Relaxed surfaces of PrSe3SnK (P3m1)

Miller indices refer to the conventional cell with roughly a = 4.3 Å, c = 11.2 Å. A slab's termination, or an adsorbate's site, needn't be the most stable one. Unless it was free, the lattice is the bulk crystal's, which may come from another functional.

A (01-12) slab (5 K, 5 Pr, 15 Se and 5 Sn atoms), relaxed in r2SCAN+rVV10 with the first 6 atoms held:
30
Lattice="4.2925 0 0 0 13.5458 0 0 0 28.2959" pbc="T T F"
Se 0 13.525 13.995
Pr 2.146 2.041 14.123
Sn 2.146 6.625 14.078
Se 0 4.118 14.242
K 2.146 11.028 14.152
Se 0 8.543 14.301
Se 0 9.374 7.705
K 2.146 6.857 7.797
Pr 2.146 11.292 8.063
Se 0 13.411 8.06
Sn 2.146 2.446 8.202
Se 0 4.318 8.232
Se 2.146 11.391 10.933
Se 2.146 2.014 10.997
Sn 0 4.644 11.038
Pr 0 13.445 11
Se 2.146 6.475 11.112
K 0 8.891 11.052
Se 2.146 1.992 17.05
Pr 0 4.03 17.269
Se 2.146 6.122 17.283
K 0 13.025 17.266
Sn 0 8.674 17.427
Se 2.146 10.575 17.542
Pr 2.146 6.221 20.143
Se 0 4.126 20.229
Se 0 8.171 20.311
Sn 2.146 10.952 20.352
Se 0 12.73 20.392
K 2.146 1.612 20.5

A (11-20) slab (5 K, 5 Pr, 15 Se and 5 Sn atoms), relaxed in r2SCAN+rVV10:
30
Lattice="7.4348 0 0 0 11.3231 0 0 0 24.1449" pbc="T T F"
K 2.566 7.456 7.588
Se 4.964 9.817 7.682
Se 2.212 1.733 7.897
Se 0.07 5.276 7.904
Pr 7.307 0.078 7.982
Sn 5.329 3.824 7.957
Se 3.82 5.259 9.71
Pr 3.631 0.008 9.818
Sn 1.336 3.705 9.807
K 6.131 7.527 9.801
Se 1.165 9.629 9.828
Se 6.158 1.745 10
Se 2.399 1.525 12.072
Sn 5.114 4.058 12.072
Se 7.291 5.515 12.072
K 2.481 7.379 12.072
Se 4.874 9.687 12.072
Pr 7.408 11.202 12.072
Se 6.158 1.745 14.145
Pr 3.631 0.008 14.327
Sn 1.336 3.705 14.338
K 6.131 7.527 14.344
Se 1.165 9.629 14.317
Se 3.82 5.259 14.435
Pr 7.307 0.078 16.163
Se 2.212 1.733 16.248
Sn 5.329 3.824 16.188
Se 0.07 5.276 16.241
Se 4.964 9.817 16.463
K 2.566 7.456 16.557

A (01-13) slab (5 K, 5 Pr, 15 Se and 5 Sn atoms), relaxed in r2SCAN+rVV10 with the first 11 atoms held:
30
Lattice="4.2925 0 0 -2.1462 15.8928 0 0 0 28.1518" pbc="T T F"
Se 2.146 11.629 12.27
Sn 0 9.704 12.426
Se 2.146 7.278 13.077
Pr 0 5.218 13.367
Se 2.146 3.17 13.644
K 0 0.752 14.286
Se 0 14.237 14.918
Sn 2.146 12.313 15.075
Se 0 9.886 15.726
Pr 2.146 7.826 16.015
Se 0 5.779 16.292
Se 2.146 1.847 7.839
Se 0 13.753 8.343
Pr 2.146 15.77 8.253
K 2.146 11.398 8.819
Se 0 8.988 9.798
Sn 2.146 7.101 10.155
Se 0 4.786 10.485
Pr 2.146 2.649 10.569
Se 0 0.62 11.072
K 0 14.031 11.567
K 2.146 3.317 16.824
Se 0 0.902 17.473
Sn 0 14.797 17.66
Se 2.146 12.475 18.314
Pr 0 10.498 18.501
Se 2.146 8.461 18.945
K 0 5.971 19.602
Se 2.146 3.407 20.004
Sn 0 1.659 20.123

A (01-11) slab (8 K, 8 Pr, 24 Se and 8 Sn atoms), relaxed in r2SCAN+rVV10 with the first 20 atoms held:
48
Lattice="8.5849 0 0 -2.1462 11.9177 0 0 0 29.6877" pbc="T T F"
Se 0 7.391 12.027
Se 4.292 7.391 12.027
K 2.146 9.829 12.531
K 6.439 9.829 12.531
Se 2.146 0.363 13.03
Se 6.439 0.363 13.03
Pr 0 2.32 13.692
Pr 4.292 2.32 13.692
Se 2.146 4.294 14.348
Se 6.439 4.294 14.348
Sn 0 6.757 14.844
Sn 4.292 6.757 14.844
Se 2.146 8.551 15.559
Se 6.439 8.551 15.559
K 0 10.988 16.063
K 4.292 10.988 16.063
Se 0 1.522 16.562
Se 4.292 1.522 16.562
Pr 2.146 3.479 17.224
Pr 6.439 3.479 17.224
Sn 0.003 4.621 8.177
Se 6.538 6.217 8.648
Se 2.044 6.229 8.65
K 4.3 8.623 8.844
K -0.011 8.718 8.903
Se 2.154 11.147 9.424
Se 6.432 11.176 9.463
Pr 2.177 1.011 10.221
Pr 6.409 1.016 10.22
Se 4.29 3.028 10.837
Se 0.003 3.116 10.758
Sn 2.16 5.619 11.275
Sn 6.425 5.618 11.276
Se 4.292 5.437 17.87
Se 0 5.482 17.915
Sn 2.029 8.013 18.35
Sn 6.556 8.016 18.35
Se 0.002 9.768 19
Se 4.289 9.664 19.237
K 0.024 0.273 19.71
K 4.263 0.296 19.703
Se 2.074 2.802 20.203
Se 6.509 2.794 20.2
Pr 4.294 4.724 20.6
Pr -0.003 4.862 20.67
Se 2.259 6.644 21.463
Se 6.325 6.645 21.467
Sn 4.29 8.444 21.719

A (0001) slab (4 K, 4 Pr, 12 Se and 4 Sn atoms), relaxed in r2SCAN+rVV10 with the first 12 atoms held:
24
Lattice="8.5849 0 0 -4.2925 7.4348 0 0 0 26.8831" pbc="T T F"
K 0 2.478 11.42
K 4.292 2.478 11.42
K -2.146 6.196 11.42
K 2.146 6.196 11.42
Se 2.146 1.239 13.593
Se 6.439 1.239 13.593
Se 0 4.957 13.593
Se 4.292 4.957 13.593
Pr 0 0 15.247
Pr 4.292 0 15.247
Pr -2.146 3.717 15.247
Pr 2.146 3.717 15.247
Sn 2.043 1.299 7.937
Sn 6.542 1.299 7.937
Sn 0 4.837 7.937
Se 4.292 0 9.24
Se 0 0.088 9.252
Se -2.07 3.673 9.252
Se 2.07 3.673 9.252
Se 0 2.478 16.761
Se 4.292 2.557 16.97
Se -2.214 6.156 16.97
Se 2.214 6.156 16.97
Sn 4.292 4.957 18.312
